Relaxed point defects in CsAgCu2S2 (C2/m)

Each is one defect in a periodic cell, named by the atoms that it adds and removes. Nearby atoms may have rearranged, and its site needn't be the most stable one. Unless it was free, the lattice is the bulk crystal's, which may come from another functional.

One interstitial H atom (Ag8Cs8Cu16HS16, charge -1), relaxed in r2SCAN+rVV10:
49
Lattice="9.6081 0 6.1974 9.8793 0 -6.4956 0.1356 10.605 -6.3465" pbc="T T T"
S 11.701 7.953 -8.094
S 16.503 10.593 -8.136
Ag 14.743 5.309 -6.556
Cu 17.179 9.289 -6.564
H 10.424 0.521 -6.457
Ag 9.812 2.408 -6.517
Cu 7.515 4.022 -6.527
Cu 12.316 3.97 -6.47
Cu 12.311 6.628 -6.508
Cu 7.461 6.67 -6.483
Ag 9.891 7.988 -6.505
Cu 7.469 9.316 -6.489
Cu 12.31 9.281 -6.519
Ag 14.721 10.598 -6.524
Ag 5.054 5.288 -6.433
Cu 2.627 9.231 -6.342
S 17.829 7.95 -5.012
S 7.962 2.734 -4.888
S 12.96 5.323 -4.923
S 8.093 7.996 -4.906
S 3.265 5.267 -4.82
S 3.409 10.576 -4.829
Cs 9.905 0.04 -3.472
Cs 14.703 2.642 -3.42
Cs 9.802 5.291 -3.362
Cs 14.681 7.986 -3.376
Cs 4.959 7.952 -3.263
Cs 4.927 2.633 -3.202
Cs 0.114 5.288 -3.145
S 16.436 5.358 -1.871
S 11.561 2.645 -1.763
S 6.76 0.029 -1.739
S 6.672 5.311 -1.661
S 11.555 7.916 -1.725
S 1.898 2.75 -1.616
Ag 4.908 0.073 -0.186
Cu 12.17 1.325 -0.176
Cu 16.966 1.346 -0.223
Ag 9.762 2.666 -0.159
Cu 12.217 3.964 -0.201
Cu 12.203 6.596 -0.168
Cu 2.18 1.14 -0.053
Cu 7.355 1.342 -0.142
Cu 7.311 3.987 -0.096
Cu 7.303 6.642 -0.095
Ag 9.758 7.979 -0.118
S 12.77 0.004 1.409
S 7.97 2.652 1.452
Cs 9.691 0.049 3.167
